Relaxed crystal structures

RhZn3As3 (P63/mmc), relaxed in r2SCAN+rVV10:
{"group": "P6_3/mmc", "cell": {"a": 4.227, "c": 15.488}, "sites": [["Rh", "2a", 0, 0, 0], ["Zn", "2c", "1/3", "2/3", 0.25], ["Zn", "4e", 0, 0, 0.1577], ["As", "2d", "1/3", "2/3", 0.75], ["As", "4f", "1/3", "2/3", 0.0585]]}

RhZn3As3 (C2/m), relaxed in r2SCAN+rVV10:
{"group": "C2/m", "cell": {"a": 12.762, "b": 4.013, "c": 11.231, "beta": 117.23}, "sites": [["Rh", "4i", 0.3228, 0, 0.1626], ["As", "4i", 0.6854, 0, 0.0579], ["As", "4i", 0.9701, 0, 0.2252], ["As", "4i", 0.3105, 0, 0.3894], ["Zn", "4i", 0.5086, 0, 0.3841], ["Zn", "4i", 0.1033, 0, 0.1256], ["Zn", "4i", 0.1527, 0, 0.4702]]}

RhZn3As3 (Pca21), relaxed in r2SCAN+rVV10:
{"group": "Pca2_1", "cell": {"a": 5.982, "b": 13.663, "c": 6.082}, "sites": [["Rh", "4a", 0.0154, 0.1101, 0], ["As", "4a", 0.1086, 0.0569, 0.6212], ["As", "4a", 0.6249, 0.1553, 0.8747], ["As", "4a", 0.0578, 0.403, 0.713], ["Zn", "4a", 0.2414, 0.2333, 0.74], ["Zn", "4a", 0.8854, 0.2863, 0.9871], ["Zn", "4a", 0.2343, 0.5309, 0.9538]]}

RhAs2 (Pa-3), no spin, relaxed in r2SCAN+rVV10:
{"group": "Pa-3", "cell": {"a": 5.935}, "sites": [["Rh", "4a", 0, 0, 0], ["As", "8c", 0.3822, 0.3822, 0.3822]]}

RhZn3As3 (R-3), relaxed in r2SCAN+rVV10:
{"group": "R-3", "cell": {"a": 6.865, "c": 18.724}, "sites": [["Rh", "6c", 0, 0, 0.3395], ["As", "18f", 0.3818, 0.0218, 0.0729], ["Zn", "18f", 0.3816, 0.0297, 0.2107]]}

RhZn3As3 (Cmc21), no spin, relaxed in r2SCAN+rVV10:
{"group": "Cmc2_1", "cell": {"a": 3.662, "b": 12.839, "c": 11.007}, "sites": [["Rh", "4a", 0, -0.0885, 0], ["As", "4a", 0, 0.1835, 0.2432], ["As", "4a", 0, 0.525, 0.8906], ["As", "4a", 0, 0.3081, 0.0722], ["Zn", "4a", 0, 0.1051, 0.0341], ["Zn", "4a", 0, 0.7168, 0.9265], ["Zn", "4a", 0, 0.9753, 0.2171]]}

RhZn3As3 (P21), relaxed in r2SCAN+rVV10:
{"group": "P2_1", "cell": {"a": 6.101, "b": 5.71, "c": 37.582, "beta": 93.7}, "sites": [["Rh", "2a", 1.0626, -0.0233, 0.0031], ["Rh", "2a", 0.4801, -0.0009, 0.0471], ["Rh", "2a", 0.5603, 0.5, 0.0485], ["Rh", "2a", 1.0931, -0.0224, 0.0874], ["Rh", "2a", -0.0161, 0.4804, 0.0916], ["As", "2a", 0.3311, 0.2977, 0.0001], ["As", "2a", 0.19, 0.6776, 0.0469], ["As", "2a", 0.8458, 0.2015, 0.0474], ["As", "2a", 0.3515, 0.3031, 0.0967], ["As", "2a", 0.7279, 0.8051, 0.0953], ["As", "2a", 0.2325, 0.8355, 0.1484], ["As", "2a", 0.8649, 0.3385, 0.1508], ["As", "2a", 0.3806, 0.4285, 0.2276], ["As", "2a", 0.8649, 0.9222, 0.233], ["As", "2a", 0.4298, 0.8708, 0.3076], ["As", "2a", 0.9369, 0.3658, 0.3077], ["As", "2a", 0.4519, 0.3822, 0.3807], ["As", "2a", 0.9511, 0.8816, 0.3819], ["As", "2a", 0.4876, 0.8852, 0.4634], ["As", "2a", 0.9899, 0.3857, 0.4633], ["Zn", "2a", 0.5782, 0.0417, 0.1442], ["Zn", "2a", 0.4815, 0.5006, 0.1624], ["Zn", "2a", 0.137, 0.1476, 0.1926], ["Zn", "2a", -0.1004, 0.7082, 0.1795], ["Zn", "2a", 0.1717, 0.1315, 0.2709], ["Zn", "2a", 0.1302, 0.647, 0.2634], ["Zn", "2a", 0.6149, 0.1645, 0.2648], ["Zn", "2a", 0.6755, 0.6317, 0.2743], ["Zn", "2a", 0.1866, 0.6278, 0.3453], ["Zn", "2a", 0.6914, 0.1215, 0.3451], ["Zn", "2a", 0.2809, 0.0584, 0.4095], ["Zn", "2a", 0.2938, 0.5611, 0.4346], ["Zn", "2a", 0.7934, 0.0608, 0.4354], ["Zn", "2a", 0.7791, 0.5554, 0.4098], ["Zn", "2a", 0.2494, 0.1183, 0.5001]]}

RhZn3As3 (P1), relaxed in r2SCAN+rVV10:
{"group": "P1", "cell": {"a": 6.068, "b": 6.104, "c": 34.626, "alpha": 89.6, "beta": 93.05, "gamma": 90.17}, "sites": [["Rh", "1a", 0.179, 0.989, 0.043], ["Rh", "1a", 0.6807, 0.4918, 0.0425], ["Rh", "1a", 0.4351, 0.9952, 0.1157], ["Rh", "1a", 0.9337, 0.4813, 0.1159], ["Rh", "1a", 0.7917, -0.0061, 0.955], ["Rh", "1a", 0.2895, 0.4941, 0.956], ["Rh", "1a", 0.5234, -0.0071, 0.883], ["Rh", "1a", 0.0261, 0.4984, 0.8817], ["Rh", "1a", 0.5454, 0.3205, 0.7666], ["Rh", "1a", 1.067, 0.8252, 0.7823], ["As", "1a", 0.3004, 0.6188, 0.0243], ["As", "1a", 0.8001, 0.8639, 0.0237], ["As", "1a", 0.052, 0.3588, 0.0542], ["As", "1a", 0.5519, 0.1208, 0.0539], ["As", "1a", 0.5669, 0.6262, 0.1045], ["As", "1a", 0.0655, 0.8529, 0.1053], ["As", "1a", 0.3217, 0.3686, 0.131], ["As", "1a", 0.8199, 0.1085, 0.1334], ["As", "1a", 0.6701, 0.3657, 0.9742], ["As", "1a", 0.1699, 0.1212, 0.9747], ["As", "1a", 0.9193, 0.6242, 0.9448], ["As", "1a", 0.4178, 0.8653, 0.9455], ["As", "1a", 0.3954, 0.3596, 0.8927], ["As", "1a", 0.8952, 0.1292, 0.8907], ["As", "1a", 0.6433, 0.6305, 0.8676], ["As", "1a", 0.1422, 0.8616, 0.8596], ["As", "1a", 0.3718, 0.9772, 0.1904], ["As", "1a", 0.8741, 0.5166, 0.1888], ["As", "1a", 0.4261, 0.4998, 0.2694], ["As", "1a", 0.9233, 1.0125, 0.2682], ["As", "1a", 0.4122, 0.9592, 0.3539], ["As", "1a", 0.9091, 0.4628, 0.3528], ["As", "1a", 0.4538, 0.4706, 0.4289], ["As", "1a", 0.9551, 0.9716, 0.4292], ["As", "1a", 0.4604, 0.9856, 0.5146], ["As", "1a", 0.9613, 0.4864, 0.5142], ["As", "1a", 0.501, 0.4727, 0.5889], ["As", "1a", 1.0012, 0.9766, 0.5904], ["As", "1a", 0.5108, 0.9535, 0.6728], ["As", "1a", 1.008, 0.4627, 0.6722], ["Zn", "1a", 0.2501, 0.3599, 0.1999], ["Zn", "1a", 0.7655, 0.8928, 0.1924], ["Zn", "1a", 0.1565, 0.7408, 0.2294], ["Zn", "1a", 0.6612, 0.2523, 0.225], ["Zn", "1a", 0.2531, 0.1795, 0.2987], ["Zn", "1a", 0.7573, 0.6854, 0.2965], ["Zn", "1a", 0.2121, 0.6568, 0.3233], ["Zn", "1a", 0.7077, 0.1579, 0.3228], ["Zn", "1a", 0.2008, 0.2279, 0.3912], ["Zn", "1a", 0.7041, 0.7262, 0.3918], ["Zn", "1a", 0.2807, 0.7873, 0.4584], ["Zn", "1a", 0.779, 0.2872, 0.4584], ["Zn", "1a", 0.2774, 0.309, 0.4868], ["Zn", "1a", 0.7752, 0.8089, 0.4866], ["Zn", "1a", 0.2469, 0.7251, 0.554], ["Zn", "1a", 0.7509, 0.2239, 0.5536], ["Zn", "1a", 0.3115, 0.1766, 0.6222], ["Zn", "1a", 0.8066, 0.6745, 0.6212], ["Zn", "1a", 0.3712, 0.5957, 0.6522], ["Zn", "1a", 0.872, 0.1013, 0.6537], ["Zn", "1a", 0.3043, 0.0232, 0.7315], ["Zn", "1a", 0.8148, 0.5672, 0.7324], ["Zn", "1a", 0.2575, 0.5609, 0.732], ["Zn", "1a", 0.772, 0.0156, 0.7341], ["Zn", "1a", 0.5412, 0.7442, 0.7784], ["Zn", "1a", 1.0529, 0.2528, 0.7704], ["Zn", "1a", 0.3646, 0.0777, 0.8138], ["Zn", "1a", 0.8424, 0.4986, 0.8122], ["Zn", "1a", 0.7719, 0.0577, 0.8158], ["Zn", "1a", 0.282, 0.4936, 0.8178]]}

RhZn3As3 (P1), relaxed in r2SCAN+rVV10:
{"group": "P1", "cell": {"a": 6.076, "b": 6.076, "c": 39.005, "alpha": 87.71, "beta": 92.78, "gamma": 89.85}, "sites": [["Rh", "1a", 0.179, 0.982, 0.038], ["Rh", "1a", 0.6805, 0.4848, 0.0377], ["Rh", "1a", 0.4325, 0.9753, 0.1026], ["Rh", "1a", 0.9312, 0.4616, 0.1029], ["Rh", "1a", 0.7943, 0.0037, 0.9599], ["Rh", "1a", 0.2934, 0.5031, 0.9608], ["Rh", "1a", 0.5276, 0.0152, 0.8948], ["Rh", "1a", 0.0276, 0.5219, 0.8955], ["Rh", "1a", 0.5633, 0.3638, 0.7939], ["Rh", "1a", 0.074, 0.8627, 0.8101], ["Rh", "1a", 0.0654, 0.3255, 0.7924], ["As", "1a", 0.3009, 0.615, 0.0213], ["As", "1a", 0.8009, 0.8606, 0.021], ["As", "1a", 0.0519, 0.3505, 0.048], ["As", "1a", 0.5509, 0.1118, 0.0477], ["As", "1a", 0.5646, 0.6078, 0.0928], ["As", "1a", 0.0639, 0.8353, 0.0935], ["As", "1a", 0.3182, 0.3462, 0.1164], ["As", "1a", 0.8161, 0.0855, 0.1184], ["As", "1a", 0.6727, 0.3716, 0.9771], ["As", "1a", 0.1722, 0.1266, 0.9772], ["As", "1a", 0.9228, 0.635, 0.9512], ["As", "1a", 0.4219, 0.876, 0.9509], ["As", "1a", 0.3955, 0.38, 0.9039], ["As", "1a", 0.8986, 0.1495, 0.903], ["As", "1a", 0.6461, 0.6522, 0.8817], ["As", "1a", 0.1479, 0.8855, 0.8761], ["As", "1a", 0.3681, 0.9443, 0.1686], ["As", "1a", 0.8659, 0.4874, 0.1672], ["As", "1a", 0.4221, 0.4542, 0.239], ["As", "1a", 0.92, 0.9649, 0.2381], ["As", "1a", 0.3924, 0.8873, 0.3107], ["As", "1a", 0.8916, 0.3926, 0.3103], ["As", "1a", 0.4402, 0.3844, 0.3786], ["As", "1a", 0.9403, 0.8859, 0.3785], ["As", "1a", 0.4475, 0.8824, 0.4544], ["As", "1a", 0.9477, 0.3824, 0.4547], ["As", "1a", 0.4708, 0.3475, 0.5223], ["As", "1a", -0.0308, 0.8456, 0.5224], ["As", "1a", 0.5113, 0.846, 0.5971], ["As", "1a", 0.0128, 0.3448, 0.5989], ["As", "1a", 0.5229, 0.3219, 0.6647], ["As", "1a", 0.0224, 0.818, 0.6658], ["As", "1a", 0.5428, 0.816, 0.7292], ["Zn", "1a", 0.238, 0.3244, 0.1779], ["Zn", "1a", 0.7637, 0.8672, 0.172], ["Zn", "1a", 0.1456, 0.7056, 0.203], ["Zn", "1a", 0.6465, 0.2224, 0.1995], ["Zn", "1a", 0.1758, 0.198, 0.271], ["Zn", "1a", 0.6741, 0.7059, 0.2696], ["Zn", "1a", 0.1334, 0.6555, 0.2791], ["Zn", "1a", 0.6335, 0.1537, 0.28], ["Zn", "1a", 0.1766, 0.1591, 0.3463], ["Zn", "1a", 0.6779, 0.6569, 0.3466], ["Zn", "1a", 0.2641, 0.6954, 0.4051], ["Zn", "1a", 0.7635, 0.1946, 0.4054], ["Zn", "1a", 0.267, 0.2152, 0.4308], ["Zn", "1a", 0.7677, 0.7147, 0.4308], ["Zn", "1a", 0.2348, 0.6199, 0.4902], ["Zn", "1a", 0.7334, 0.1179, 0.4901], ["Zn", "1a", 0.2913, 0.029, 0.5489], ["Zn", "1a", 0.791, 0.5287, 0.5502], ["Zn", "1a", 0.3352, 0.517, 0.5754], ["Zn", "1a", 0.8369, 0.0215, 0.5752], ["Zn", "1a", 0.2783, 0.0598, 0.6349], ["Zn", "1a", 0.7705, 0.5722, 0.6343], ["Zn", "1a", 0.2987, 0.5762, 0.6914], ["Zn", "1a", 0.7846, 0.0696, 0.691], ["Zn", "1a", 0.0146, 0.3493, 0.7267], ["Zn", "1a", 0.329, 0.0674, 0.7651], ["Zn", "1a", 0.7914, 0.0664, 0.7664], ["Zn", "1a", 0.2728, 0.6369, 0.7661], ["Zn", "1a", 0.8301, 0.645, 0.7674], ["Zn", "1a", 0.3623, 0.1224, 0.8344], ["Zn", "1a", 0.8471, 0.5412, 0.8335], ["Zn", "1a", 0.7836, 0.1031, 0.8361], ["Zn", "1a", 0.3094, 0.5446, 0.8366]]}

RhZn3As3 (R-3), relaxed in r2SCAN+rVV10:
{"group": "R-3", "cell": {"a": 9.963, "c": 8.074}, "sites": [["Rh", "6c", 0, 0, 0.1767], ["As", "18f", 0.1781, 0.203, 0.3745], ["Zn", "18f", 0.0636, 0.2627, -0.0443]]}

RhZn3As3 (P1), relaxed in r2SCAN+rVV10:
{"group": "P1", "cell": {"a": 6.123, "b": 6.101, "c": 34.158, "alpha": 86.94, "beta": 95.09, "gamma": 90.18}, "sites": [["Rh", "1a", 0.179, 0.989, 0.043], ["Rh", "1a", 0.6796, 0.4918, 0.0428], ["Rh", "1a", 0.447, 0.9758, 0.1171], ["Rh", "1a", 0.9461, 0.4623, 0.1172], ["Rh", "1a", 0.7715, 0.0165, 0.9548], ["Rh", "1a", 0.2743, 0.5164, 0.9543], ["Rh", "1a", 0.4951, 0.0372, 0.8789], ["Rh", "1a", -0.0063, 0.5428, 0.8809], ["Rh", "1a", 0.5195, 0.7497, 0.7857], ["Rh", "1a", 0.9977, 0.2741, 0.7577], ["As", "1a", 0.2971, 0.6231, 0.0241], ["As", "1a", 0.7968, 0.8691, 0.0244], ["As", "1a", 0.0527, 0.3563, 0.0544], ["As", "1a", 0.5524, 0.1177, 0.0544], ["As", "1a", 0.5782, 0.6092, 0.106], ["As", "1a", 0.0773, 0.837, 0.1066], ["As", "1a", 0.3359, 0.3455, 0.1324], ["As", "1a", 0.835, 0.0843, 0.1349], ["As", "1a", 0.6552, 0.3827, 0.9734], ["As", "1a", 0.1559, 0.1382, 0.9735], ["As", "1a", 0.9011, 0.6486, 0.9446], ["As", "1a", 0.4005, 0.8904, 0.9434], ["As", "1a", 0.3662, 0.4041, 0.8889], ["As", "1a", 0.8671, 0.172, 0.8905], ["As", "1a", 0.6108, 0.6778, 0.8594], ["As", "1a", 0.1087, 0.9115, 0.8655], ["As", "1a", 0.4034, 0.9384, 0.1929], ["As", "1a", 0.9044, 0.4787, 0.1913], ["As", "1a", 0.4701, 0.4411, 0.2729], ["As", "1a", 0.9675, 0.9536, 0.2715], ["As", "1a", 0.4741, 0.8763, 0.3582], ["As", "1a", 0.9699, 0.3795, 0.3572], ["As", "1a", 0.5149, 0.382, 0.4345], ["As", "1a", 0.0168, 0.8833, 0.4338], ["As", "1a", 0.5811, 0.8397, 0.5201], ["As", "1a", 0.0739, 0.3367, 0.5208], ["As", "1a", 0.5946, 0.319, 0.5987], ["As", "1a", 0.1011, 0.8066, 0.5947], ["As", "1a", 0.6899, 0.805, 0.6701], ["As", "1a", 0.1293, 0.2991, 0.6853], ["Zn", "1a", 0.2806, 0.3178, 0.2028], ["Zn", "1a", 0.7956, 0.8541, 0.1953], ["Zn", "1a", 0.194, 0.6931, 0.2323], ["Zn", "1a", 0.6968, 0.2068, 0.2279], ["Zn", "1a", 0.3017, 0.1129, 0.3026], ["Zn", "1a", 0.8053, 0.62, 0.3007], ["Zn", "1a", 0.2654, 0.5823, 0.3276], ["Zn", "1a", 0.7619, 0.0831, 0.3268], ["Zn", "1a", 0.2719, 0.1332, 0.3965], ["Zn", "1a", 0.7732, 0.6298, 0.3971], ["Zn", "1a", 0.348, 0.6909, 0.4641], ["Zn", "1a", 0.8451, 0.1856, 0.4644], ["Zn", "1a", 0.3856, 0.1712, 0.4935], ["Zn", "1a", 0.8911, 0.6727, 0.4931], ["Zn", "1a", 0.3571, 0.589, 0.56], ["Zn", "1a", 0.8524, 0.0929, 0.5629], ["Zn", "1a", 0.4234, -0.0115, 0.6227], ["Zn", "1a", 0.9029, 0.5177, 0.6298], ["Zn", "1a", 0.5008, 0.4209, 0.6673], ["Zn", "1a", 0.087, 0.8769, 0.6678], ["Zn", "1a", 0.275, -0.0044, 0.733], ["Zn", "1a", 0.7297, 0.5774, 0.7315], ["Zn", "1a", 0.2056, 0.611, 0.7301], ["Zn", "1a", 0.6871, 0.0362, 0.7288], ["Zn", "1a", 0.4782, 0.3271, 0.7654], ["Zn", "1a", 0.9795, 0.8325, 0.7765], ["Zn", "1a", 0.282, 0.0691, 0.809], ["Zn", "1a", 0.8203, 0.4772, 0.8101], ["Zn", "1a", 0.7427, 0.0747, 0.8132], ["Zn", "1a", 0.223, 0.5069, 0.8132]]}

Rh3Zn9As7 (P1), no spin, relaxed in r2SCAN+rVV10:
{"group": "P1", "cell": {"a": 6.171, "b": 6.172, "c": 17.32, "alpha": 83.81, "beta": 91.51, "gamma": 90.34}, "sites": [["Rh", "1a", 0.631, 0.889, 0.711], ["Rh", "1a", 0.1315, 0.3734, 0.7117], ["Rh", "1a", 0.386, 0.9211, 0.5636], ["Rh", "1a", 0.8862, 0.4307, 0.5667], ["Rh", "1a", 0.4403, 0.6657, 0.3827], ["Rh", "1a", 0.9258, 0.1982, 0.3266], ["As", "1a", 0.5131, 0.251, 0.7409], ["As", "1a", 0.014, -0.0078, 0.7457], ["As", "1a", 0.7681, 0.5231, 0.6925], ["As", "1a", 0.2668, 0.7526, 0.6913], ["As", "1a", 0.2548, 0.2853, 0.5844], ["As", "1a", 0.7553, 0.0558, 0.5861], ["As", "1a", 0.5089, 0.5686, 0.5269], ["As", "1a", 0.0051, 0.802, 0.5359], ["As", "1a", 0.5954, 0.3005, 0.0182], ["As", "1a", 0.1016, 0.8012, 0.0096], ["As", "1a", 0.6472, 0.7474, 0.1549], ["As", "1a", 0.078, 0.2485, 0.1856], ["As", "1a", 0.568, 0.8318, 0.8592], ["As", "1a", 0.0665, 0.37, 0.8577], ["Zn", "1a", 0.4355, 0.2022, 0.8807], ["Zn", "1a", 0.9552, 0.7432, 0.864], ["Zn", "1a", 0.3516, 0.5716, 0.9395], ["Zn", "1a", 0.851, 0.0869, 0.9351], ["Zn", "1a", 0.4112, 0.9686, 0.0667], ["Zn", "1a", 0.8898, 0.5004, 0.0772], ["Zn", "1a", 0.4567, 0.3706, 0.1577], ["Zn", "1a", 0.0404, 0.8395, 0.155], ["Zn", "1a", 0.2144, 0.929, 0.281], ["Zn", "1a", 0.6805, 0.519, 0.2793], ["Zn", "1a", 0.1323, 0.5512, 0.2754], ["Zn", "1a", 0.6263, 0.9668, 0.2715], ["Zn", "1a", 0.403, 0.2618, 0.3371], ["Zn", "1a", 0.9022, 0.7629, 0.3702], ["Zn", "1a", 0.2019, 0.9893, 0.4268], ["Zn", "1a", 0.7318, 0.3863, 0.4291], ["Zn", "1a", 0.6396, 0.9907, 0.4344], ["Zn", "1a", 0.1328, 0.4173, 0.4347]]}

RhZn3As3 (P21/m), relaxed in r2SCAN+rVV10:
{"group": "P2_1/m", "cell": {"a": 4.081, "b": 4.19, "c": 30.407, "beta": 90.2}, "sites": [["Rh", "2e", 0.249, 0.25, 0.0906], ["Rh", "2e", 0.2467, 0.25, 0.9087], ["Zn", "2e", 0.2497, 0.25, 0.7266], ["Zn", "2e", 0.7406, 0.25, 0.8557], ["Zn", "2e", 0.7499, 0.25, 0.493], ["Zn", "2e", 0.7478, 0.25, 0.9609], ["Zn", "2e", 0.7523, 0.25, 0.597], ["Zn", "2e", 0.9904, 0.25, 0.2135], ["As", "2e", 0.2461, 0.25, 0.3631], ["As", "2e", 0.2512, 0.25, 0.5492], ["As", "2e", 0.7454, 0.25, 0.1402], ["As", "2e", 0.7359, 0.25, 0.7743], ["As", "2e", 0.7461, 0.25, 0.315], ["As", "2e", 0.7521, 0.25, 0.041]]}
